Relaxed surfaces of La2WTe2O10 (C2/c)

Miller indices refer to the conventional cell with roughly a = 12.6 Å, b = 5.8 Å, c = 12.4 Å, beta = 91.0°. A slab's termination, or an adsorbate's site, needn't be the most stable one. Unless it was free, the lattice is the bulk crystal's, which may come from another functional.

A (100) slab (8 La, 40 O, 8 Te and 4 W atoms), relaxed in RPBE:
60
Lattice="5.7963 0 0 0 12.2968 0 0 0 28.2272" pbc="T T F"
O 0.059 5.668 7.903
O 5.738 11.816 7.903
Te 4.36 4.545 8.171
Te 1.437 10.693 8.171
O 5.127 3.027 9.066
O 0.67 9.176 9.066
O 2.216 2.968 9.304
O 3.581 9.116 9.304
O 3.474 5.557 9.545
O 2.323 11.705 9.545
La 4.488 0.716 9.553
La 1.308 6.865 9.553
W 1.18 3.171 10.717
O 0.41 4.886 10.662
W 4.617 9.32 10.717
O 5.386 11.035 10.662
O 0.608 1.404 10.913
O 5.188 7.552 10.913
O 3.666 0.764 11.879
O 2.13 6.913 11.879
O 2.387 3.505 12.006
La 4.217 5.471 12.019
O 3.409 9.653 12.006
La 1.58 11.619 12.019
O 5.253 3.235 12.522
O 0.543 9.383 12.522
Te 4.444 1.72 13.357
Te 1.352 7.868 13.357
O 0.191 0.612 13.717
O 5.606 6.761 13.717
O 3.089 5.418 14.51
O 2.708 11.567 14.51
Te 1.546 4.311 14.87
Te 4.25 10.46 14.87
O 2.355 2.796 15.706
O 3.442 8.944 15.706
La 1.318 0.56 16.208
O 5.285 2.526 16.221
La 4.478 6.708 16.208
O 0.511 8.674 16.221
O 0.768 5.266 16.348
O 5.028 11.415 16.348
O 3.506 4.627 17.314
O 2.29 10.775 17.314
W 4.078 2.86 17.511
W 1.718 9.008 17.511
O 3.308 1.145 17.565
O 2.488 7.293 17.565
O 0.576 0.474 18.682
La 1.59 5.314 18.674
O 5.221 6.622 18.682
La 4.206 11.463 18.674
O 5.114 3.063 18.923
O 0.682 9.211 18.923
O 2.229 3.003 19.161
O 3.568 9.152 19.161
Te 1.461 1.486 20.056
Te 4.335 7.635 20.056
O 2.957 0.363 20.324
O 2.84 6.511 20.324

A (100) slab with H added as an adsorbate (1 H, 8 La, 40 O, 8 Te and 4 W atoms, net moment 1 μB), relaxed in RPBE with the first 42 atoms held:
61
Lattice="5.7963 0 0 0 12.2968 0 0 0 28.2272" pbc="T T F"
O 0.059 5.668 6.653
O 5.738 11.816 6.653
Te 4.36 4.545 6.921
Te 1.437 10.693 6.921
O 5.127 3.027 7.816
O 0.67 9.176 7.816
O 2.216 2.968 8.054
O 3.581 9.116 8.054
La 4.488 0.716 8.303
O 3.474 5.557 8.295
La 1.308 6.865 8.303
O 2.323 11.705 8.295
O 0.41 4.886 9.412
O 5.386 11.035 9.412
W 1.18 3.171 9.467
W 4.617 9.32 9.467
O 0.608 1.404 9.663
O 5.188 7.552 9.663
O 3.666 0.764 10.629
O 2.13 6.913 10.629
O 2.387 3.505 10.756
La 4.217 5.471 10.769
O 3.409 9.653 10.756
La 1.58 11.619 10.769
O 5.253 3.235 11.272
O 0.543 9.383 11.272
Te 4.444 1.72 12.107
Te 1.352 7.868 12.107
O 0.191 0.612 12.467
O 5.606 6.761 12.467
O 3.089 5.418 13.26
O 2.708 11.567 13.26
Te 1.546 4.311 13.62
Te 4.25 10.46 13.62
O 2.355 2.796 14.456
O 3.442 8.944 14.456
La 1.318 0.56 14.958
O 5.285 2.526 14.971
La 4.478 6.708 14.958
O 0.511 8.674 14.971
O 0.768 5.266 15.098
O 5.028 11.415 15.098
W 3.92 2.887 16.129
O 3.448 4.694 16.071
O 2.283 10.775 16.072
O 3.28 1.106 16.28
O 2.468 7.316 16.347
W 1.692 9.021 16.28
La 1.553 5.332 17.429
O 5.201 6.653 17.433
La 4.217 11.466 17.404
O 0.578 0.519 17.463
O 5.13 3.225 17.711
O 0.625 9.252 17.671
O 3.519 9.172 17.948
O 2.312 3.024 17.997
H 4.529 3.267 18.477
Te 1.498 1.491 18.836
Te 4.31 7.653 18.815
O 2.999 0.378 19.091
O 2.837 6.498 19.093

A (100) slab with H added as an adsorbate (1 H, 8 La, 40 O, 8 Te and 4 W atoms, net moment 1 μB), relaxed in RPBE with the first 42 atoms held:
61
Lattice="5.7963 0 0 0 12.2968 0 0 0 28.2272" pbc="T T F"
O 0.059 5.668 6.653
O 5.738 11.816 6.653
Te 4.36 4.545 6.921
Te 1.437 10.693 6.921
O 5.127 3.027 7.816
O 0.67 9.176 7.816
O 2.216 2.968 8.054
O 3.581 9.116 8.054
La 4.488 0.716 8.303
O 3.474 5.557 8.295
La 1.308 6.865 8.303
O 2.323 11.705 8.295
O 0.41 4.886 9.412
O 5.386 11.035 9.412
W 1.18 3.171 9.467
W 4.617 9.32 9.467
O 0.608 1.404 9.663
O 5.188 7.552 9.663
O 3.666 0.764 10.629
O 2.13 6.913 10.629
O 2.387 3.505 10.756
La 4.217 5.471 10.769
O 3.409 9.653 10.756
La 1.58 11.619 10.769
O 5.253 3.235 11.272
O 0.543 9.383 11.272
Te 4.444 1.72 12.107
Te 1.352 7.868 12.107
O 0.191 0.612 12.467
O 5.606 6.761 12.467
O 3.089 5.418 13.26
O 2.708 11.567 13.26
Te 1.546 4.311 13.62
Te 4.25 10.46 13.62
O 2.355 2.796 14.456
O 3.442 8.944 14.456
La 1.318 0.56 14.958
O 5.285 2.526 14.971
La 4.478 6.708 14.958
O 0.511 8.674 14.971
O 0.768 5.266 15.098
O 5.028 11.415 15.098
O 3.53 4.646 16.082
O 2.378 10.76 16.08
W 1.716 9.031 16.242
O 3.335 1.153 16.317
W 4.092 2.876 16.273
O 2.546 7.401 16.513
O 5.28 6.776 17.326
O 0.62 0.483 17.43
La 1.487 5.252 17.488
La 4.255 11.488 17.478
O 5.176 3.099 17.656
O 0.727 9.344 17.677
O 2.292 2.992 17.884
O 3.799 9.27 18.313
Te 1.499 1.507 18.807
Te 4.788 7.761 18.905
O 2.99 0.392 19.104
O 1.287 5.908 19.612
H 1.436 6.116 20.543
